Relaxed point defects in GeSi7 (R-3m)

Each is one defect in a periodic cell, named by the atoms that it adds and removes. Nearby atoms may have rearranged, and its site needn't be the most stable one. Unless it was free, the lattice is the bulk crystal's, which may come from another functional.

One Ge vacancy (Ge7Si56, charge +2), loosely relaxed in r2SCAN:
63
Lattice="-7.7352 -4.4659 6.315 0 8.9318 6.315 -7.7352 4.4659 -6.315" pbc="T T T"
Si -11.608 2.236 -1.977
Si -3.856 2.236 -1.977
Si -9.604 5.556 -2.033
Si -5.86 5.556 -2.03
Si -7.733 8.933 -1.985
Si -7.732 2.311 -1.934
Si -9.691 3.361 -1.188
Si -5.772 3.361 -1.188
Si -7.733 6.706 -1.196
Si -11.623 -0.015 1.154
Ge -7.73 -0.001 1.202
Si -3.841 -0.017 1.153
Si -13.554 3.37 1.158
Si -9.667 3.363 1.176
Si -5.796 3.363 1.175
Si -1.909 3.372 1.157
Ge -11.619 6.687 1.205
Si -7.732 6.689 1.168
Ge -3.845 6.689 1.205
Si -9.721 10.027 1.161
Si -5.743 10.028 1.159
Si -13.538 1.15 1.915
Si -1.923 1.148 1.911
Si -9.699 1.153 1.974
Si -5.761 1.153 1.973
Si -11.601 4.43 1.984
Si -3.862 4.43 1.983
Si -7.731 4.467 1.971
Si -9.648 7.783 1.982
Si -5.816 7.784 1.982
Si -7.732 10.78 2.112
Si -9.644 1.12 4.314
Si -5.82 1.119 4.314
Si -11.603 4.513 4.325
Si -7.733 4.469 4.331
Si -3.862 4.512 4.325
Si -9.695 7.796 4.32
Si -5.77 7.796 4.32
Si -7.732 -2.183 4.362
Si -13.54 7.83 4.401
Si -1.926 7.83 4.4
Si -9.672 -1.091 5.113
Si -5.792 -1.092 5.113
Si -7.731 2.248 5.121
Ge -11.597 2.252 5.061
Ge -3.866 2.252 5.061
Si -13.546 5.586 5.115
Si -9.657 5.582 5.127
Si -5.807 5.582 5.126
Si -1.919 5.587 5.116
Si -11.594 8.934 5.115
Ge -7.732 8.905 5.076
Si -3.872 8.934 5.114
Si -7.733 2.249 7.492
Si -9.664 5.591 7.495
Si -5.801 5.591 7.494
Si -7.731 0.024 8.285
Si -9.613 3.389 8.317
Si -5.851 3.389 8.316
Si -11.587 6.705 8.297
Si -7.732 6.659 8.304
Si -3.877 6.703 8.297
Ge -7.734 4.548 11.643

One Ge vacancy (Ge7Si56, charge -2, atomic moments summing to 0.9 μB), loosely relaxed in r2SCAN:
63
Lattice="-7.7352 -4.4659 6.315 0 8.9318 6.315 -7.7352 4.4659 -6.315" pbc="T T T"
Si -7.733 2.275 -2.11
Si -11.599 2.233 -1.983
Si -3.868 2.234 -1.983
Si -9.616 5.545 -2.05
Si -5.845 5.549 -2.048
Si -7.732 8.934 -1.977
Si -9.643 3.335 -1.206
Si -5.823 3.338 -1.207
Si -7.732 6.685 -1.196
Si -11.649 0.001 1.184
Ge -7.73 -0.028 1.198
Si -3.814 0 1.182
Si -13.542 3.285 1.194
Si -9.669 3.345 1.169
Si -5.793 3.345 1.168
Si -1.922 3.28 1.192
Ge -11.586 6.693 1.22
Si -7.732 6.715 1.179
Ge -3.876 6.694 1.221
Si -9.577 10.115 1.211
Si -5.891 10.117 1.212
Si -7.737 11.547 1.834
Si -13.695 1.009 1.885
Si -1.762 1 1.881
Si -9.697 1.12 1.976
Si -5.764 1.121 1.978
Si -11.615 4.42 1.975
Si -3.847 4.419 1.974
Si -7.731 4.467 1.961
Si -9.638 7.87 1.968
Si -5.826 7.871 1.967
Si -9.653 1.09 4.33
Si -5.81 1.091 4.332
Si -11.617 4.501 4.328
Si -7.733 4.466 4.332
Si -3.848 4.501 4.327
Si -9.676 7.814 4.32
Si -5.788 7.813 4.32
Si -7.732 -2.277 4.356
Si -13.567 7.839 4.392
Si -1.897 7.839 4.392
Si -9.654 -1.136 5.132
Si -5.811 -1.135 5.134
Ge -11.614 2.231 5.086
Si -7.732 2.224 5.128
Ge -3.846 2.23 5.085
Si -9.67 5.586 5.127
Si -5.796 5.584 5.125
Si -11.602 8.922 5.128
Si -3.862 8.922 5.126
Ge -7.732 8.979 5.082
Si -13.543 5.598 5.155
Si -1.921 5.598 5.154
Si -7.731 2.221 7.507
Si -9.675 5.582 7.504
Si -5.791 5.581 7.503
Si -7.734 -0.027 8.28
Si -9.633 3.363 8.324
Si -5.829 3.362 8.323
Si -11.627 6.689 8.274
Si -7.733 6.651 8.317
Si -3.839 6.688 8.273
Ge -7.733 4.494 11.79

One Ge vacancy (Ge7Si56, charge -4), loosely relaxed in r2SCAN:
63
Lattice="-7.7352 -4.4659 6.315 0 8.9318 6.315 -7.7352 4.4659 -6.315" pbc="T T T"
Si -7.732 2.395 -2.236
Si -11.588 2.221 -1.98
Si -3.876 2.222 -1.982
Si -9.65 5.552 -2.024
Si -5.816 5.551 -2.025
Si -7.731 8.929 -1.964
Si -9.637 3.338 -1.184
Si -5.826 3.337 -1.183
Si -7.732 6.675 -1.19
Si -11.64 -0.001 1.206
Ge -7.731 -0.024 1.178
Si -3.823 0.001 1.206
Si -13.557 3.164 1.231
Si -1.907 3.165 1.232
Si -9.668 3.338 1.191
Si -5.796 3.339 1.191
Ge -11.569 6.684 1.228
Ge -3.896 6.683 1.226
Si -7.732 6.754 1.187
Si -9.492 10.26 1.22
Si -5.972 10.259 1.219
Si -7.731 12.198 1.65
Si -13.747 0.848 1.938
Si -1.717 0.85 1.939
Si -9.634 7.963 1.937
Si -5.829 7.963 1.936
Si -9.69 1.102 1.987
Si -5.773 1.103 1.988
Si -11.638 4.385 1.977
Si -3.826 4.385 1.977
Si -7.733 4.49 1.969
Si -9.646 1.053 4.349
Si -11.604 4.489 4.33
Si -7.732 4.457 4.339
Si -3.86 4.49 4.331
Si -13.561 7.813 4.347
Si -9.663 7.845 4.298
Si -5.799 7.846 4.298
Si -1.902 7.813 4.345
Si -7.732 -2.359 4.384
Si -5.819 1.055 4.35
Ge -7.731 9.079 5.029
Ge -11.602 2.217 5.106
Si -7.734 2.205 5.132
Ge -3.863 2.218 5.108
Si -9.661 5.604 5.112
Si -5.804 5.605 5.112
Si -11.608 8.908 5.135
Si -3.854 8.909 5.135
Si -9.648 -1.187 5.16
Si -5.816 -1.186 5.159
Si -13.529 5.588 5.164
Si -1.934 5.587 5.164
Si -7.731 2.18 7.508
Si -9.665 5.566 7.495
Si -5.798 5.567 7.496
Si -7.732 -0.082 8.29
Si -9.648 3.332 8.301
Si -5.816 3.333 8.302
Si -7.732 6.642 8.329
Si -11.62 6.673 8.266
Si -3.844 6.675 8.268
Ge -7.732 4.356 11.775

One Ge vacancy (Ge7Si56, charge +1, atomic moments summing to 0.4 μB), loosely relaxed in r2SCAN:
63
Lattice="-7.7352 -4.4659 6.315 0 8.9318 6.315 -7.7352 4.4659 -6.315" pbc="T T T"
Si -11.599 2.232 -1.982
Si -3.865 2.234 -1.983
Si -7.732 2.277 -2.01
Si -9.597 5.541 -2.03
Si -5.865 5.542 -2.026
Si -7.732 8.934 -1.982
Si -9.665 3.34 -1.196
Si -5.799 3.34 -1.195
Si -7.732 6.704 -1.188
Si -11.618 -0.025 1.156
Ge -7.732 -0.024 1.202
Si -3.846 -0.027 1.154
Si -13.55 3.365 1.157
Si -9.662 3.353 1.171
Si -5.802 3.352 1.172
Si -1.913 3.365 1.156
Ge -11.598 6.693 1.22
Si -7.732 6.696 1.179
Ge -3.866 6.692 1.22
Si -9.675 10.051 1.171
Si -5.789 10.052 1.171
Si -13.544 1.139 1.91
Si -1.914 1.136 1.903
Si -7.732 11.13 1.949
Si -9.693 1.144 1.981
Si -5.768 1.143 1.981
Si -11.596 4.428 1.978
Si -3.866 4.426 1.979
Si -7.732 4.468 1.97
Si -9.638 7.825 1.979
Si -5.825 7.825 1.977
Si -9.646 1.111 4.322
Si -5.818 1.11 4.322
Si -11.6 4.502 4.322
Si -7.733 4.464 4.332
Si -3.865 4.501 4.323
Si -9.677 7.796 4.321
Si -5.788 7.795 4.32
Si -7.733 -2.218 4.378
Si -13.541 7.822 4.414
Si -1.928 7.82 4.411
Si -9.673 -1.105 5.111
Si -5.791 -1.106 5.112
Ge -11.601 2.244 5.072
Si -7.732 2.242 5.125
Ge -3.861 2.243 5.071
Si -13.535 5.579 5.127
Si -9.658 5.581 5.125
Si -5.806 5.58 5.126
Si -1.929 5.578 5.128
Si -11.585 8.928 5.113
Ge -7.732 8.936 5.088
Si -3.88 8.928 5.111
Si -7.733 2.242 7.496
Si -9.662 5.582 7.496
Si -5.802 5.581 7.496
Si -7.731 0.016 8.287
Si -9.617 3.381 8.323
Si -5.848 3.38 8.324
Si -7.731 6.647 8.322
Si -11.596 6.689 8.286
Si -3.868 6.688 8.286
Ge -7.737 4.525 11.725

One Ge vacancy (Ge7Si56, charge -1, atomic moments summing to 0.5 μB), loosely relaxed in r2SCAN:
63
Lattice="-7.7352 -4.4659 6.315 0 8.9318 6.315 -7.7352 4.4659 -6.315" pbc="T T T"
Si -7.738 2.265 -2.106
Si -11.598 2.238 -1.978
Si -3.868 2.238 -1.975
Si -9.569 5.55 -2.025
Si -5.882 5.563 -2.014
Si -7.734 8.939 -1.973
Si -9.64 3.333 -1.202
Si -5.828 3.335 -1.212
Si -7.732 6.713 -1.13
Si -11.805 0.008 1.189
Ge -7.731 -0.021 1.204
Si -3.654 -0.005 1.184
Si -9.667 3.338 1.171
Si -5.791 3.335 1.163
Si -1.88 3.304 1.197
Si -13.567 3.35 1.191
Ge -11.582 6.674 1.2
Si -7.732 6.71 1.23
Ge -3.882 6.671 1.206
Si -9.6 10.064 1.212
Si -5.889 10.088 1.213
Si -7.763 11.438 1.832
Si -1.477 1.047 1.918
Si -13.926 1.127 1.932
Si -9.762 1.118 1.974
Si -5.693 1.115 1.968
Si -11.606 4.414 1.98
Si -3.842 4.398 1.971
Si -7.727 4.456 1.974
Si -9.652 7.841 1.996
Si -5.816 7.852 1.992
Si -9.655 1.087 4.321
Si -5.804 1.09 4.315
Si -11.611 4.495 4.33
Si -7.734 4.47 4.339
Si -3.855 4.49 4.32
Si -13.535 7.796 4.345
Si -9.692 7.817 4.349
Si -5.778 7.815 4.345
Si -1.934 7.794 4.346
Si -7.732 -2.261 4.359
Si -9.654 -1.131 5.138
Si -5.808 -1.127 5.132
Ge -11.614 2.226 5.073
Si -7.729 2.229 5.109
Ge -3.838 2.221 5.063
Si -9.673 5.589 5.134
Si -5.792 5.586 5.128
Si -11.629 8.931 5.139
Si -3.84 8.927 5.136
Ge -7.733 8.971 5.092
Si -13.539 5.58 5.157
Si -1.932 5.576 5.155
Si -7.736 2.264 7.485
Si -9.695 5.607 7.505
Si -5.783 5.603 7.5
Si -7.735 0.042 8.284
Si -9.652 3.377 8.288
Si -5.816 3.375 8.284
Si -11.66 6.703 8.285
Si -7.736 6.654 8.317
Si -3.819 6.694 8.281
Ge -7.736 4.432 11.625

One Ge vacancy (Ge7Si56, charge -3, atomic moments summing to 0.4 μB), loosely relaxed in r2SCAN:
63
Lattice="-7.7352 -4.4659 6.315 0 8.9318 6.315 -7.7352 4.4659 -6.315" pbc="T T T"
Si -7.738 2.32 -2.152
Si -11.597 2.233 -1.976
Si -3.867 2.233 -1.973
Si -9.628 5.566 -2.022
Si -5.847 5.563 -2.028
Si -7.732 8.936 -1.974
Si -9.644 3.346 -1.192
Si -5.827 3.343 -1.198
Si -7.735 6.695 -1.164
Si -11.716 0.013 1.191
Ge -7.733 -0.032 1.189
Si -3.747 0.017 1.199
Si -1.91 3.234 1.224
Si -13.553 3.253 1.216
Si -9.672 3.337 1.181
Si -5.791 3.339 1.177
Ge -11.576 6.697 1.207
Si -7.73 6.733 1.206
Ge -3.89 6.695 1.209
Si -9.561 10.164 1.199
Si -5.909 10.169 1.196
Si -7.742 11.735 1.746
Si -13.821 0.976 1.933
Si -1.628 0.953 1.949
Si -9.72 1.104 1.977
Si -5.746 1.107 1.976
Si -11.62 4.416 1.971
Si -3.839 4.412 1.97
Si -7.731 4.47 1.967
Si -9.637 7.905 1.967
Si -5.826 7.91 1.966
Si -9.654 1.058 4.335
Si -5.812 1.064 4.333
Si -11.61 4.492 4.325
Si -7.732 4.464 4.336
Si -3.854 4.494 4.324
Si -13.572 7.828 4.32
Si -9.679 7.832 4.324
Si -5.779 7.833 4.324
Si -1.882 7.83 4.335
Si -7.729 -2.366 4.383
Si -5.826 -1.168 5.147
Ge -11.61 2.22 5.087
Si -7.734 2.21 5.117
Ge -3.856 2.223 5.09
Si -13.533 5.603 5.137
Si -9.669 5.595 5.122
Si -5.795 5.596 5.122
Si -1.93 5.603 5.141
Si -11.628 8.916 5.125
Si -3.831 8.918 5.133
Ge -7.73 9.018 5.063
Si -9.635 -1.175 5.153
Si -7.734 2.218 7.493
Si -9.676 5.588 7.5
Si -5.793 5.589 7.499
Si -7.735 -0.029 8.281
Si -9.652 3.355 8.294
Si -5.812 3.354 8.286
Si -11.631 6.7 8.277
Si -7.734 6.652 8.339
Si -3.837 6.701 8.274
Ge -7.715 4.36 11.805

One Si vacancy (Ge8Si55, charge +2), loosely relaxed in r2SCAN:
63
Lattice="-7.7352 -4.4659 6.315 0 8.9318 6.315 -7.7352 4.4659 -6.315" pbc="T T T"
Ge -7.727 4.422 -5.116
Si -11.622 2.232 -1.98
Si -3.875 2.213 -1.964
Si -7.724 2.26 -1.968
Si -9.635 5.616 -2.008
Si -5.808 5.562 -1.983
Si -7.735 8.932 -1.98
Si -9.678 3.353 -1.253
Si -5.794 3.349 -1.185
Si -7.713 6.706 -1.194
Si -9.675 3.772 1.035
Si -11.634 -0.086 1.154
Si -3.911 -0.017 1.18
Si -13.553 3.337 1.167
Si -5.803 3.336 1.175
Si -1.935 3.356 1.174
Ge -11.575 6.726 1.188
Si -7.724 6.74 1.166
Ge -3.841 6.662 1.193
Si -5.809 10.044 1.182
Si -9.677 10.05 1.181
Ge -7.981 0.06 1.405
Si -13.476 1.132 1.99
Si -5.854 1.132 2.006
Si -1.962 1.134 1.964
Si -11.662 4.439 2.015
Si -3.87 4.42 1.98
Si -7.685 4.497 1.999
Si -9.628 7.837 1.987
Si -5.812 7.833 1.993
Si -7.736 11.114 1.998
Si -9.566 1.024 4.245
Si -7.726 -2.238 4.35
Si -5.792 1.107 4.344
Si -11.585 4.491 4.35
Si -3.868 4.512 4.33
Si -13.524 7.773 4.341
Si -9.681 7.797 4.333
Si -1.96 7.786 4.334
Si -7.74 4.468 4.355
Si -5.806 7.809 4.386
Ge -11.544 2.201 5.014
Si -9.663 -1.154 5.113
Si -5.805 -1.117 5.125
Si -7.709 2.224 5.1
Ge -3.848 2.257 5.09
Si -13.532 5.561 5.137
Si -9.662 5.585 5.141
Si -5.808 5.582 5.14
Si -1.927 5.577 5.132
Si -11.579 8.933 5.115
Si -3.873 8.917 5.137
Ge -7.802 8.971 5.213
Si -7.744 2.209 7.496
Si -9.67 5.553 7.504
Si -5.814 5.604 7.5
Si -7.739 -0.013 8.287
Si -9.642 3.339 8.296
Si -5.82 3.364 8.288
Si -11.592 6.659 8.308
Si -7.774 6.673 8.327
Si -3.875 6.694 8.289
Ge -7.731 4.44 11.417

One Si vacancy (Ge8Si55, charge -2), loosely relaxed in r2SCAN:
63
Lattice="-7.7352 -4.4659 6.315 0 8.9318 6.315 -7.7352 4.4659 -6.315" pbc="T T T"
Ge -7.714 4.466 -5.092
Si -11.552 2.262 -1.965
Si -7.681 2.284 -1.984
Si -3.815 2.263 -1.964
Si -9.629 5.595 -1.979
Si -5.773 5.607 -1.97
Si -7.718 8.967 -1.946
Si -9.603 3.367 -1.181
Si -5.747 3.38 -1.172
Si -7.704 6.716 -1.178
Ge -7.728 0.046 1.242
Si -3.842 0.014 1.198
Si -11.56 0.051 1.199
Si -5.785 3.372 1.2
Si -1.881 3.383 1.186
Si -9.852 3.563 1.164
Si -7.704 6.73 1.2
Ge -3.828 6.728 1.176
Si -9.656 10.015 1.207
Si -5.758 10.076 1.197
Si -13.359 3.4 1.332
Ge -11.473 6.069 1.532
Si -9.676 1.292 1.936
Si -7.763 4.482 1.95
Si -13.49 1.154 1.995
Si -5.744 1.151 2.017
Si -1.924 1.158 1.985
Si -3.831 4.464 2.015
Si -9.682 7.77 1.976
Si -5.774 7.852 1.995
Si -7.715 11.124 1.987
Si -11.697 4.638 4.012
Si -9.645 1.196 4.3
Si -7.728 4.489 4.323
Si -13.508 7.845 4.333
Si -9.654 7.835 4.328
Si -1.928 7.819 4.338
Si -7.687 -2.15 4.358
Si -5.76 1.138 4.383
Si -3.844 4.448 4.381
Si -5.747 7.81 4.351
Ge -11.589 2.41 5.03
Si -9.628 -1.036 5.124
Si -7.705 2.255 5.144
Si -13.514 5.625 5.146
Si -9.704 5.592 5.052
Si -5.777 5.581 5.15
Si -11.577 8.953 5.142
Ge -7.69 8.962 5.126
Si -3.833 8.956 5.14
Si -5.706 -1.068 5.231
Si -1.928 5.595 5.151
Ge -3.808 2.196 5.309
Si -7.66 2.266 7.522
Si -5.755 5.52 7.531
Si -9.653 5.594 7.468
Si -7.642 0.026 8.317
Si -5.651 3.258 8.301
Si -9.603 3.379 8.297
Si -11.556 6.738 8.296
Si -7.678 6.686 8.289
Si -3.843 6.702 8.296
Ge -7.716 4.518 11.429

One Si vacancy (Ge8Si55, charge -4), loosely relaxed in r2SCAN:
63
Lattice="-7.7352 -4.4659 6.315 0 8.9318 6.315 -7.7352 4.4659 -6.315" pbc="T T T"
Ge -7.482 4.688 -5.008
Si -5.832 5.672 -2.301
Si -11.629 2.215 -1.963
Si -7.717 2.302 -2.012
Si -3.888 2.274 -2.003
Si -9.646 5.558 -1.983
Si -7.745 8.899 -1.992
Si -5.802 3.487 -1.253
Si -9.678 3.328 -1.17
Si -7.697 6.658 -1.193
Si -5.799 3.332 1.15
Ge -7.732 -0.026 1.219
Si -3.867 -0.008 1.187
Si -11.799 0.225 1.228
Si -9.677 3.332 1.215
Si -1.903 3.328 1.219
Si -7.734 6.692 1.185
Ge -3.866 6.675 1.217
Si -9.65 10.04 1.197
Si -5.802 10.093 1.19
Ge -11.614 6.527 1.263
Si -13.502 2.382 1.551
Si -7.737 11.253 1.938
Si -9.713 1.086 1.968
Si -5.781 1.108 2.013
Si -1.918 1.078 1.971
Si -11.751 4.199 1.974
Si -7.725 4.445 1.981
Si -3.865 4.404 1.991
Si -9.673 7.79 1.98
Si -5.818 7.845 1.978
Si -9.658 1.086 4.333
Si -11.586 4.464 4.317
Si -13.518 7.795 4.35
Si -9.686 7.795 4.335
Si -5.784 7.796 4.335
Si -1.951 7.797 4.337
Si -7.698 -2.224 4.355
Si -5.82 0.954 4.389
Si -7.731 4.412 4.359
Si -3.871 4.445 4.352
Si -9.658 -1.144 5.148
Ge -11.646 2.196 5.097
Ge -3.89 2.17 5.139
Si -13.535 5.552 5.127
Si -9.661 5.563 5.144
Si -5.804 5.558 5.138
Si -1.933 5.561 5.138
Ge -7.731 8.962 5.097
Si -3.873 8.951 5.119
Si -7.717 2.158 5.161
Si -11.594 8.915 5.176
Si -5.79 -1.241 5.376
Si -7.727 2.084 7.547
Si -5.798 5.522 7.514
Si -9.699 5.583 7.521
Si -11.617 6.839 8.246
Si -7.568 -0.218 8.275
Si -9.626 3.328 8.295
Si -5.82 3.278 8.308
Si -7.733 6.636 8.312
Si -3.867 6.674 8.294
Ge -7.738 4.449 11.49

One Si vacancy (Ge8Si55, charge +1, atomic moments summing to 0.4 μB), loosely relaxed in r2SCAN:
63
Lattice="-7.7352 -4.4659 6.315 0 8.9318 6.315 -7.7352 4.4659 -6.315" pbc="T T T"
Ge -7.733 4.433 -5.114
Si -11.604 2.243 -1.985
Si -3.873 2.221 -1.968
Si -7.736 2.271 -1.976
Si -9.639 5.587 -1.987
Si -5.81 5.566 -1.984
Si -7.734 8.928 -1.979
Si -5.796 3.348 -1.183
Si -9.671 3.357 -1.205
Si -7.721 6.702 -1.187
Si -9.648 3.415 1.145
Si -11.626 -0.078 1.151
Si -3.914 -0.007 1.18
Si -13.533 3.357 1.178
Si -5.804 3.353 1.184
Si -1.929 3.357 1.175
Ge -11.595 6.708 1.21
Si -7.734 6.707 1.176
Ge -3.845 6.673 1.185
Si -9.676 10.048 1.18
Si -5.808 10.041 1.176
Ge -8.038 0.119 1.428
Si -13.474 1.144 1.986
Si -5.858 1.147 2.007
Si -1.967 1.14 1.984
Si -11.598 4.434 1.976
Si -3.862 4.43 1.979
Si -7.72 4.476 1.977
Si -9.637 7.832 1.977
Si -5.83 7.829 1.985
Si -7.734 11.12 1.99
Si -9.553 1.024 4.217
Si -7.721 -2.227 4.343
Si -5.786 1.111 4.347
Si -11.59 4.496 4.318
Si -7.731 4.474 4.336
Si -3.865 4.509 4.331
Si -13.531 7.783 4.336
Si -9.683 7.798 4.327
Si -1.962 7.793 4.333
Si -5.81 7.818 4.384
Ge -11.539 2.212 4.999
Si -9.658 -1.148 5.114
Si -5.796 -1.117 5.13
Si -7.705 2.235 5.098
Ge -3.84 2.259 5.108
Si -13.531 5.566 5.127
Si -9.664 5.58 5.132
Si -5.804 5.589 5.136
Si -1.926 5.582 5.129
Si -11.581 8.942 5.107
Si -3.874 8.924 5.135
Ge -7.809 8.985 5.213
Si -7.745 2.222 7.496
Si -9.666 5.566 7.498
Si -5.823 5.62 7.499
Si -7.732 -0.003 8.287
Si -9.646 3.351 8.294
Si -5.818 3.381 8.282
Si -11.594 6.664 8.301
Si -7.775 6.708 8.317
Si -3.874 6.7 8.284
Ge -7.734 4.454 11.418

One Si vacancy (Ge8Si55, charge -1, atomic moments summing to 0.4 μB), relaxed in r2SCAN:
63
Lattice="-7.7352 -4.4659 6.315 0 8.9318 6.315 -7.7352 4.4659 -6.315" pbc="T T T"
Ge -7.719 4.468 -5.091
Si -11.564 2.259 -1.972
Si -7.69 2.292 -1.979
Si -3.831 2.261 -1.965
Si -9.64 5.615 -1.956
Si -5.776 5.62 -1.97
Si -7.708 8.966 -1.956
Si -9.634 3.384 -1.184
Si -5.759 3.392 -1.177
Si -7.705 6.724 -1.171
Si -11.564 0.037 1.19
Ge -7.704 0.021 1.24
Si -3.839 0.02 1.201
Si -13.475 3.339 1.232
Si -9.698 3.416 1.168
Si -5.785 3.374 1.194
Si -1.891 3.377 1.189
Si -7.723 6.745 1.203
Ge -3.826 6.721 1.188
Si -9.649 10.03 1.204
Si -5.759 10.069 1.189
Ge -11.52 6.23 1.484
Si -13.489 1.14 1.995
Si -9.662 1.201 1.974
Si -5.745 1.157 2.017
Si -1.927 1.159 2.003
Si -7.746 4.504 1.973
Si -3.836 4.461 2.016
Si -9.693 7.799 1.976
Si -5.781 7.845 1.987
Si -7.717 11.133 1.982
Si -11.616 4.61 4.142
Si -7.707 -2.164 4.348
Si -9.628 1.174 4.327
Si -7.717 4.498 4.34
Si -13.492 7.843 4.319
Si -9.644 7.845 4.324
Si -5.747 7.815 4.345
Si -1.926 7.819 4.339
Si -5.762 1.145 4.378
Si -3.84 4.465 4.375
Si -9.641 -1.055 5.131
Si -7.697 2.262 5.144
Ge -11.572 2.372 5.052
Si -13.503 5.625 5.125
Si -9.67 5.614 5.088
Si -5.768 5.588 5.149
Si -1.917 5.595 5.149
Si -11.57 8.953 5.135
Ge -7.691 8.97 5.126
Si -3.836 8.955 5.141
Si -5.738 -1.078 5.174
Ge -3.828 2.225 5.296
Si -7.659 2.268 7.517
Si -5.757 5.547 7.522
Si -9.652 5.599 7.487
Si -7.663 0.032 8.309
Si -5.672 3.298 8.287
Si -9.601 3.378 8.297
Si -11.568 6.732 8.295
Si -7.686 6.673 8.295
Si -3.84 6.706 8.292
Ge -7.708 4.507 11.426

One Si vacancy (Ge8Si55, charge -3, atomic moments summing to 0.5 μB), loosely relaxed in r2SCAN:
63
Lattice="-7.7352 -4.4659 6.315 0 8.9318 6.315 -7.7352 4.4659 -6.315" pbc="T T T"
Ge -7.449 4.651 -4.834
Si -5.94 5.546 -2.315
Si -11.618 2.19 -1.953
Si -7.731 2.242 -1.987
Si -3.884 2.247 -2.006
Si -9.684 5.552 -1.959
Si -7.742 8.894 -1.992
Si -9.678 3.314 -1.167
Si -5.816 3.404 -1.225
Si -7.73 6.646 -1.208
Ge -7.71 -0.041 1.23
Si -3.842 -0.02 1.19
Si -11.78 0.17 1.228
Si -9.678 3.307 1.211
Si -5.8 3.32 1.164
Si -1.908 3.318 1.216
Si -7.72 6.675 1.174
Ge -3.877 6.658 1.173
Si -9.649 10.03 1.199
Si -5.792 10.079 1.201
Ge -11.612 6.599 1.256
Si -13.515 2.817 1.373
Si -9.706 1.053 1.947
Si -5.759 1.098 2.006
Si -1.908 1.079 2.006
Si -11.694 4.3 1.962
Si -7.733 4.434 1.973
Si -3.865 4.401 1.98
Si -9.648 7.788 1.971
Si -5.81 7.83 1.969
Si -7.738 11.201 1.972
Si -9.664 1.071 4.308
Si -7.737 4.419 4.348
Si -11.609 4.451 4.313
Si -3.866 4.462 4.342
Si -9.681 7.764 4.323
Si -5.769 7.781 4.331
Si -7.707 -2.236 4.375
Si -5.832 1.014 4.371
Si -13.499 7.794 4.369
Si -1.918 7.801 4.373
Ge -11.69 2.157 5.006
Si -9.669 -1.149 5.148
Ge -3.906 2.198 5.143
Si -9.672 5.54 5.144
Si -13.542 5.55 5.139
Si -5.804 5.551 5.143
Si -1.923 5.56 5.142
Ge -7.73 8.909 5.112
Si -3.856 8.935 5.125
Si -7.743 2.176 5.152
Si -11.563 8.891 5.185
Si -5.786 -1.19 5.281
Si -7.737 2.144 7.533
Si -5.795 5.539 7.523
Si -9.697 5.566 7.523
Si -11.595 6.81 8.244
Si -7.632 -0.118 8.269
Si -9.631 3.333 8.3
Si -5.827 3.306 8.323
Si -7.736 6.625 8.327
Si -3.857 6.671 8.305
Ge -7.678 4.467 11.579

One interstitial Ge atom (Ge9Si56, charge +2), relaxed in r2SCAN:
65
Lattice="-7.7352 -4.4659 6.315 0 8.9318 6.315 -7.7352 4.4659 -6.315" pbc="T T T"
Ge -7.744 4.261 -5.033
Si -11.586 2.223 -1.985
Si -3.899 2.222 -1.985
Si -9.653 5.577 -1.953
Si -5.832 5.577 -1.955
Si -7.74 2.246 -1.944
Si -7.741 8.934 -1.945
Si -9.673 3.347 -1.184
Si -5.809 3.349 -1.182
Si -7.742 6.7 -1.17
Si -11.587 -0.008 1.17
Ge -7.745 0.001 1.21
Si -3.9 -0.008 1.172
Si -9.649 3.344 1.181
Si -5.835 3.344 1.183
Si -13.455 3.41 1.222
Si -2.028 3.409 1.223
Ge -11.613 6.698 1.201
Si -7.744 6.695 1.191
Ge -3.876 6.698 1.202
Si -9.708 10.011 1.179
Si -5.774 10.014 1.179
Si -13.482 1.105 2.016
Si -9.692 1.126 1.98
Si -5.796 1.126 1.979
Si -2.005 1.104 2.017
Si -11.518 4.466 2.025
Si -7.743 4.465 1.978
Si -3.965 4.466 2.025
Si -9.662 7.803 1.988
Si -5.828 7.806 1.989
Si -7.741 10.96 2.04
Si -7.741 -2.191 4.212
Si -9.655 1.137 4.325
Si -5.829 1.138 4.324
Si -7.741 4.472 4.337
Si -13.486 7.791 4.32
Si -9.692 7.797 4.332
Si -5.793 7.798 4.333
Si -1.999 7.789 4.318
Si -11.6 4.503 4.354
Si -3.885 4.505 4.353
Si -9.723 -1.088 5.093
Si -5.762 -1.086 5.094
Ge -11.613 2.241 5.105
Si -7.742 2.244 5.127
Ge -3.873 2.244 5.103
Si -13.544 5.579 5.135
Si -9.67 5.58 5.13
Si -5.814 5.581 5.131
Si -1.94 5.578 5.135
Si -11.595 8.929 5.125
Ge -7.744 8.915 5.112
Si -3.889 8.928 5.126
Ge -7.743 -2.291 6.712
Si -7.742 2.263 7.487
Si -9.694 5.571 7.482
Si -5.789 5.573 7.482
Si -7.742 6.645 8.191
Si -7.741 0.055 8.327
Si -9.665 3.357 8.29
Si -5.821 3.359 8.293
Si -11.608 6.697 8.289
Si -3.872 6.696 8.288
Ge -7.744 4.406 11.361
